Relaxed structures from a DFT study of the aqueous equilibrium [Ta(O2)2(OH)2(H2O)]⁻ + H2O2 ⇌ [Ta(O2)3(H2O)2]⁻ + H2O; ligand, in any protonation state: peroxide

They can include metastable forms and fragments. Learned potentials proposed many of the starting structures.

A dissolved species (4 H, 8 O and 1 Ta atoms, charge -1, singlet), relaxed in B3LYP-D4 in a continuum of water:
13
pbc="F F F"
Ta 0.189 0.129 0.682
O 1.68 1.449 0.975
O 0.846 1.211 2.193
O -1.873 1.426 -1.116
O -0.613 1.637 -0.439
O -1.477 -0.225 1.681
O -1.608 -0.778 0.303
O 0.938 -0.364 -1.385
O 1.138 -1.523 1.081
H 1.133 -1.284 -1.631
H 0.454 0.034 -2.128
H -2.157 0.561 -0.723
H 1.349 -2.273 0.507

A dissolved species (6 H, 9 O and 1 Ta atoms, charge -1, singlet), relaxed in B3LYP-D4 in a continuum of water:
16
pbc="F F F"
Ta 0.951 0.21 -0.026
O 2.406 -0.983 -0.681
O 2.936 0.139 0.127
O -0.642 -1.22 2.145
O 0.546 -1.259 1.328
O -1.067 0.765 0.484
O -2.097 0.401 -0.472
O -0.237 -1.168 -1.384
O 0.794 1.372 -1.59
O 1.219 1.637 1.336
H -1.123 -0.452 1.738
H -2.801 0.044 0.099
H -1.17 -0.853 -1.275
H -0.226 -2.093 -1.086
H 0.106 1.328 -2.269
H 0.407 2.132 1.528

A dissolved species (2 H, 7 O and 1 Ta atoms, charge -1, singlet), relaxed in B3LYP-D4 in a continuum of water:
10
pbc="F F F"
Ta -0.15 -0.448 0.169
O -0.854 -1.936 -0.979
O -1.025 -0.584 -1.594
O -1.028 0.57 1.615
O -1.482 -0.856 1.612
O 1.202 -1.674 1.003
O 1.815 -0.554 0.222
O 0.204 1.599 -0.597
H 0.656 2.217 0.004
H 0.661 1.666 -1.454

A dissolved species (4 H, 8 O and 1 Ta atoms, charge -1, singlet), relaxed in B3LYP-D4 in a continuum of water:
13
pbc="F F F"
Ta -0.095 0.062 -0.692
O 1.644 1.059 -0.916
O 0.488 1.973 -0.709
O -0.108 -0.005 -2.677
O -1.261 -0.751 -2.107
O -1.812 0.795 0.176
O -1.933 -0.633 0.492
O 0.857 -1.625 -0.309
O 0.43 0.291 1.585
H -1.728 -0.672 1.448
H 1.787 -1.602 -0.04
H 1.277 -0.102 1.853
H 0.453 1.212 1.896

A dissolved species (4 H, 8 O and 1 Ta atoms, charge -1, singlet), relaxed in B3LYP-D4 in a continuum of water:
13
pbc="F F F"
Ta -0.398 0.491 0.409
O 0.444 -0.448 1.97
O 0.68 1.029 2.022
O -0.48 1.224 -1.456
O 0.014 2.248 -0.482
O -2.037 1.28 1.224
O -2.304 -0.07 0.655
O 1.758 0.062 -0.373
O -0.504 -1.546 -0.523
H 2.193 -0.733 -0.023
H 1.867 0.031 -1.338
H 0.142 -1.761 -1.217
H -1.375 -1.808 -0.868

A dissolved species (6 H, 9 O and 1 Ta atoms, charge -1, singlet), relaxed in B3LYP-D4 in a continuum of water:
16
pbc="F F F"
Ta 0.096 0.321 -0.77
O 1.49 0.499 -2.171
O 1.194 -0.933 -1.898
O -1.56 0.075 -1.864
O -1.237 1.515 -1.726
O 1.3 -0.09 0.888
O 1.566 -1.483 1.205
O -0.609 -1.743 -0.157
O -1.495 0.618 0.91
O 0.703 2.149 -0.117
H 1.509 -1.484 2.176
H -1.442 -1.711 0.342
H 0.084 -2.055 0.478
H -1.106 0.836 1.774
H -2.103 1.348 0.705
H 1.609 2.14 0.226

A dissolved species (4 H, 8 O and 1 Ta atoms, charge -1, singlet), relaxed in B3LYP-D4 in a continuum of water:
13
pbc="F F F"
Ta -0.158 0.646 -0.403
O -2.086 0.602 -0.891
O -1.356 -0.57 -1.455
O -0.966 -0.923 1.306
O -0.332 -2.21 1.187
O 0.791 1.311 1.244
O -0.545 1.949 1.043
O 1.174 -0.873 -0.506
O 0.556 1.82 -1.739
H -0.665 -0.607 2.18
H 0.397 -1.976 0.54
H 2.024 -0.696 -0.073
H 1.167 1.528 -2.434

A dissolved species (4 H, 8 O and 1 Ta atoms, charge -1, singlet), relaxed in B3LYP-D4 in a continuum of water:
13
pbc="F F F"
Ta 0.592 0.198 0.149
O -2.068 0.646 1.583
O -1.077 1.278 0.732
O 1.162 -0.979 -1.419
O -0.116 -0.516 -1.97
O 1.513 0.602 1.834
O 2.362 -0.237 0.932
O -0.524 -1.312 0.796
O 0.961 1.824 -0.856
H -1.83 -0.308 1.471
H 0.449 2.212 -1.579
H -0.741 -2.097 0.273
H -0.683 -1.312 -1.947

A dissolved species (4 H, 8 O and 1 Ta atoms, charge -1, singlet), relaxed in B3LYP-D4 in a continuum of water:
13
pbc="F F F"
Ta 0.282 -0.523 0.258
O 1.265 1.297 -1.697
O 1.774 0.123 -1.006
O 0.471 -2.113 1.408
O 1.674 -1.883 0.573
O -1.539 -0.551 1.218
O -2.29 0.605 0.754
O 0.565 1.134 1.267
O -0.703 -0.873 -1.399
H -2.956 0.2 0.17
H 1.752 2.022 -1.265
H -1.642 -1.101 -1.33
H 1.347 1.664 1.05

A dissolved species (2 H, 7 O and 1 Ta atoms, charge -1, singlet), relaxed in B3LYP-D4 in a continuum of water:
10
pbc="F F F"
Ta 0.233 -0.439 0.314
O 1.657 -1.711 0.804
O 2.015 -0.922 -0.41
O -0.459 -0.468 2.205
O -0.165 0.909 1.689
O 0.506 1.081 -1
O -0.739 1.825 -1.082
O -1.259 -1.321 -0.51
H -0.541 2.625 -0.562
H -1.25 -1.579 -1.447

A dissolved species (6 H, 9 O and 1 Ta atoms, charge -1, singlet), relaxed in B3LYP-D4 in a continuum of water:
16
pbc="F F F"
Ta 0.261 0.424 -0.183
O -1.397 -0.683 0.232
O -1.65 -1.108 1.587
O 1.299 -1.295 0.299
O 0.571 -2.475 0.714
O -0.035 -0.264 -2.067
O -0.952 0.357 -2.981
O 2.102 1.07 -0.28
O -0.028 1.174 1.608
O -0.557 2.033 -1.039
H -0.954 -1.796 1.687
H 1.26 -2.969 1.193
H -1.081 1.236 -2.545
H 2.874 0.714 0.183
H -0.79 0.826 2.101
H -0.924 2.756 -0.51

A dissolved species (2 H, 7 O and 1 Ta atoms, charge -1, singlet), relaxed in B3LYP-D4 in a continuum of water:
10
pbc="F F F"
Ta 0.27 -0.35 0.424
O 1.638 -1.68 0.903
O 2.06 -0.853 -0.265
O -0.518 -0.463 2.277
O -0.097 0.921 1.878
O 0.619 1.222 -0.806
O -0.605 2.008 -0.818
O -1.215 -1.156 -0.492
H -0.999 1.761 -1.674
H -1.153 -1.412 -1.427

A dissolved species (4 H, 8 O and 1 Ta atoms, charge -1, singlet), relaxed in B3LYP-D4 in a continuum of water:
13
pbc="F F F"
Ta -0.362 -0.057 0.623
O -1.155 1.097 -0.872
O -2.12 0.743 0.208
O 0.171 -1.575 1.832
O -1.176 -1.006 2.148
O -0.856 -1.203 -2.135
O -0.518 -1.542 -0.772
O 1.67 -0.02 -0.348
O 0.429 1.425 1.604
H -1.138 -0.258 -2.032
H 2.176 0.809 -0.39
H 1.734 -0.439 -1.223
H 1.146 2.026 1.357

A dissolved species (4 H, 8 O and 1 Ta atoms, charge -1, singlet), relaxed in B3LYP-D4 in a continuum of water:
13
pbc="F F F"
Ta -0.375 0.035 0.339
O -0.55 -0.663 2.197
O 0.442 -1.456 1.411
O -0.639 1.838 -0.513
O -1.332 1.708 0.805
O -1.797 -1.745 -1.585
O -1.934 -0.924 -0.41
O 1.504 1.078 1.066
O 0.654 -0.622 -1.262
H -0.85 -1.589 -1.827
H 0.778 0.008 -1.989
H 1.823 1.819 0.523
H 2.274 0.513 1.246

A dissolved species (6 H, 9 O and 1 Ta atoms, charge -1, singlet), relaxed in B3LYP-D4 in a continuum of water:
16
pbc="F F F"
Ta 0.735 0.468 -0.185
O 1.262 2.268 -0.857
O 2.403 1.564 -0.233
O 1.739 -2.087 1.045
O 2.125 -0.731 0.702
O -1.433 -1.126 1.408
O -0.574 -1.204 0.241
O -1.204 1.222 -1.159
O 0.803 -0.549 -1.862
O -0.079 1.155 1.456
H 0.769 -2.077 0.817
H -2.319 -1.067 1.009
H -1.894 0.537 -1.191
H -1.606 1.976 -0.694
H 0.047 -0.931 -2.331
H -0.774 0.58 1.833

A dissolved species (6 H, 9 O and 1 Ta atoms, charge -1, singlet), relaxed in B3LYP-D4 in a continuum of water:
16
pbc="F F F"
Ta 0.92 -0.123 -0.259
O 1.786 -1.911 -0.118
O 2.75 -0.809 0.099
O -0.865 -1.058 2.037
O 0.143 -0.098 1.644
O -2.012 -0.999 -0.418
O -0.657 -1.432 -0.702
O -0.846 1.293 -0.673
O 1.199 0.153 -2.185
O 1.772 1.587 0.34
H -1.278 -0.608 2.795
H -2.014 -1.063 0.566
H -1.022 1.94 0.03
H -1.615 0.665 -0.651
H 0.493 0.066 -2.841
H 1.243 2.398 0.335

A dissolved species (6 H, 9 O and 1 Ta atoms, charge -1, singlet), relaxed in B3LYP-D4 in a continuum of water:
16
pbc="F F F"
Ta -0.214 -0.087 0.121
O -0.826 1.229 1.567
O -1.165 -0.166 1.888
O -0.214 -3.04 -0.556
O -0.669 -2.063 0.409
O 1.649 0.923 2.306
O 1.58 0.14 1.093
O 0.436 1.911 -0.788
O 0.97 -0.771 -1.319
O -1.783 0.29 -0.996
H -1.007 -3.184 -1.102
H 0.728 1.295 2.34
H 1.355 2.142 -0.572
H 0.375 1.951 -1.758
H 0.904 -1.739 -1.413
H -2.121 1.169 -1.219

A dissolved species (6 H, 9 O and 1 Ta atoms, charge -1, singlet), relaxed in B3LYP-D4 in a continuum of water:
16
pbc="F F F"
Ta -0.329 0.37 0.478
O -0.569 1.081 2.332
O -0.441 2.173 1.346
O 2.564 -0.016 -0.392
O 1.682 0.765 0.44
O -0.313 -2.584 1.035
O -0.276 -1.288 1.68
O -0.343 1.754 -1.339
O 0.222 -0.907 -1.009
O -2.224 0.183 0.009
H 0.488 -3.008 1.391
H 1.894 -0.582 -0.867
H 0.1 -1.829 -0.718
H -2.586 0.188 -0.888
H 0.355 2.432 -1.325
H -0.221 1.271 -2.174

A dissolved species with 12 outer waters (28 H, 20 O and 1 Ta atoms, charge -1, singlet), relaxed in B3LYP-D4 in a continuum of water:
49
pbc="F F F"
Ta -0.745 0.28 0.442
O 0.443 -0.7 1.773
O 0.62 0.764 1.894
O -1.451 1.199 -1.217
O -0.719 2.146 -0.34
O -2.159 0.872 1.707
O -2.499 -0.435 1.099
O 1.126 0.211 -0.831
O -0.953 -1.62 -0.602
H 1.932 0.553 -0.367
H 1.382 -0.672 -1.194
H -0.135 -2.008 -1.006
H -1.345 -2.35 -0.021
O 1.098 3.548 -1.875
H 0.463 3.015 -1.342
H 1.399 2.94 -2.588
O -1.016 -2.406 3.345
H -0.389 -2.936 3.861
H -0.471 -1.698 2.927
O 1.877 1.773 -3.892
H 2.589 1.209 -3.555
H 1.063 1.211 -3.845
O 3.045 1.175 0.821
H 2.265 1.064 1.422
H 3.714 0.545 1.128
O -5.026 -0.11 0.112
H -4.11 -0.278 0.446
H -5.253 -0.901 -0.4
O 1.488 -2.383 -1.402
H 1.912 -2.881 -2.116
H 1.967 -2.58 -0.555
O -0.491 0.412 -3.664
H -0.789 0.713 -2.771
H -0.363 -0.544 -3.569
O -1.907 -3.475 0.985
H -1.587 -3.187 1.878
H -1.489 -4.334 0.825
O 3.271 3.808 -0.168
H 3.291 2.918 0.239
H 2.508 3.757 -0.791
O 2.5 -2.382 1.086
H 2.37 -3.155 1.655
H 1.818 -1.73 1.38
O -0.178 1.311 4.471
H 0.621 1.162 4.998
H 0.098 1.119 3.544
O -4.1 1.996 -1.514
H -3.147 1.77 -1.425
H -4.54 1.293 -0.988

A dissolved species with 12 outer waters (28 H, 20 O and 1 Ta atoms, charge -1, singlet), relaxed in B3LYP-D4 in a continuum of water:
49
pbc="F F F"
Ta -0.779 0.528 -0.536
O 0.054 -0.37 1.069
O 0.359 1.081 1.061
O -1.038 1.352 -2.376
O -0.378 2.302 -1.446
O -2.332 1.414 0.339
O -2.693 0.066 -0.165
O 1.273 0.079 -1.397
O -0.967 -1.437 -1.442
H 1.52 -0.877 -1.37
H 1.38 0.355 -2.344
H -0.166 -2.016 -1.401
H -1.777 -2.025 -1.288
O -3.007 -3.009 -1.065
H -2.879 -3.381 -0.152
H -2.969 -3.77 -1.664
O 4.369 -0.259 0.592
H 3.883 0.607 0.556
H 4.619 -0.444 -0.325
O -3.312 -1.256 2.195
H -3.057 -0.771 1.375
H -2.764 -0.871 2.92
O -2.637 -3.761 1.509
H -2.844 -2.847 1.851
H -1.692 -3.887 1.681
O 1.447 -2.624 -1.154
H 2.005 -3.214 -1.682
H 1.841 -2.573 -0.24
O -2.003 4.485 -1.141
H -1.426 3.69 -1.251
H -1.617 5.149 -1.731
O 1.132 0.969 -3.957
H 0.226 1.148 -3.606
H 1.017 0.255 -4.602
O 2.907 2.037 0.653
H 2.025 1.635 0.837
H 2.78 2.459 -0.228
O 2.287 -1.961 1.299
H 1.515 -1.347 1.305
H 3.056 -1.383 1.076
O -1.839 -0.231 4.296
H -1.409 0.606 3.983
H -1.103 -0.828 4.498
O -0.747 2.068 3.315
H -0.332 1.744 2.473
H -0.01 2.403 3.847
O 2.202 3.178 -1.822
H 1.279 2.826 -1.776
H 2.598 2.702 -2.568

A dissolved species with 12 outer waters (28 H, 20 O and 1 Ta atoms, charge -1, singlet), relaxed in B3LYP-D4 in a continuum of water:
49
pbc="F F F"
Ta -0.015 0.435 -1.247
O 1.567 1.729 -1.282
O 0.271 2.411 -1.084
O 0.163 0.563 -3.23
O -0.919 -0.37 -2.862
O -1.899 0.834 -0.539
O -1.8 -0.618 -0.394
O 1.17 -1.127 -0.987
O 0.38 0.481 1.012
H -1.822 -0.785 0.622
H 2.034 -1.031 -0.515
H 1.051 -0.168 1.273
H 0.6 1.302 1.532
O -1.045 -3.66 1.951
H -0.575 -3.655 1.079
H -0.373 -3.92 2.6
O -3.9 -2.839 -2.559
H -2.926 -3.001 -2.651
H -4.06 -2.829 -1.603
O 0.145 -3.548 -0.507
H 0.568 -2.653 -0.647
H 0.864 -4.191 -0.609
O 5.277 3.795 0.359
H 6.037 3.462 0.858
H 4.563 3.131 0.519
O 3.269 1.958 0.772
H 2.629 1.94 0.009
H 2.703 2.207 1.532
O -1.869 -1.098 2.126
H -1.553 -2.042 2.154
H -1.105 -0.567 2.408
O 3.48 -0.78 0.465
H 3.465 0.184 0.687
H 3.432 -1.237 1.318
O -1.199 -3.122 -2.943
H -0.765 -3.396 -2.106
H -0.968 -2.169 -3.019
O -2.61 2.367 1.629
H -2.381 1.912 2.454
H -2.375 1.727 0.917
O 1.146 2.596 2.488
H 0.904 2.557 3.426
H 0.564 3.287 2.071
O -0.501 4.082 0.983
H -1.31 3.583 1.242
H -0.157 3.568 0.216
O -3.642 -0.162 -3.468
H -2.681 -0.071 -3.293
H -3.836 -1.073 -3.157

A dissolved species with 12 outer waters (28 H, 20 O and 1 Ta atoms, charge -1, singlet), relaxed in B3LYP-D4 in a continuum of water:
49
pbc="F F F"
Ta -0.516 -0.116 -0.37
O 0.188 1.625 -1.224
O -0.957 1.838 -0.314
O -1.399 -0.323 -2.162
O -1.835 -1.382 -1.232
O -1.763 -0.171 1.239
O -1.109 -1.482 1.312
O 1.062 -1.18 -0.928
O 1.03 0.423 1.167
H -0.621 -1.424 2.208
H 1.933 -0.729 -0.971
H 1.545 -0.359 1.497
H 0.753 0.918 1.984
O -4.405 -0.359 -1.236
H -3.532 -0.807 -1.142
H -4.824 -0.445 -0.367
O -0.239 3.671 1.616
H -0.643 3.04 0.974
H 0.633 3.825 1.192
O 1.916 3.533 -0.209
H 2.757 3.132 0.053
H 1.386 2.79 -0.587
O 0.286 1.718 3.413
H 0.059 2.525 2.875
H 1.05 1.977 3.951
O 0.014 -1.221 3.643
H 0.016 -0.248 3.727
H 0.934 -1.447 3.382
O -3.434 2.283 -1.592
H -3.839 1.391 -1.511
H -2.581 2.184 -1.117
O -0.792 -3.929 -1.69
H -1.19 -3.049 -1.503
H -0.059 -3.992 -1.05
O 2.298 -1.758 2.211
H 2.109 -2.5 1.586
H 3.255 -1.757 2.355
O 1.483 -3.521 0.241
H 1.355 -2.667 -0.263
H 2.226 -3.967 -0.192
O -0.192 -2.14 -3.957
H -0.558 -1.405 -3.417
H -0.239 -2.898 -3.343
O 3.354 0.421 -0.682
H 2.824 0.795 0.044
H 4.094 -0.023 -0.241
O -1.169 2.538 -3.494
H -2.063 2.472 -3.108
H -0.598 2.197 -2.769
